Relaxed crystal structures

YbNbO4 (C2/c), relaxed in r2SCAN:
{"group": "C2/c", "cell": {"a": 7.029, "b": 10.821, "c": 5.065, "beta": 132.15}, "sites": [["Yb", "4e", 0, 0.1279, 0.25], ["Nb", "4e", 0, 0.6099, 0.25], ["O", "8f", 0.1652, 0.2871, 0.6652], ["O", "8f", 0.2485, 0.4685, 0.2052]]}

BeWO4 (F-43m), relaxed in r2SCAN:
{"group": "F-43m", "cell": {"a": 7.81}, "sites": [["Be", "4a", 0, 0, 0], ["W", "4c", 0.25, 0.25, 0.25], ["O", "16e", 0.1193, 0.1193, 0.1193]]}

AlVO4 (C2/m), relaxed in r2SCAN:
{"group": "C2/m", "cell": {"a": 10.283, "b": 5.781, "c": 6.542, "beta": 104.95}, "sites": [["Al", "4i", 0.1119, 0, 0.19], ["V", "4i", 0.8003, 0, 0.2638], ["O", "4i", 0.929, 0, 0.1216], ["O", "4i", 0.1289, 0, 0.4778], ["O", "8j", 0.2042, 0.2617, 0.1978]]}
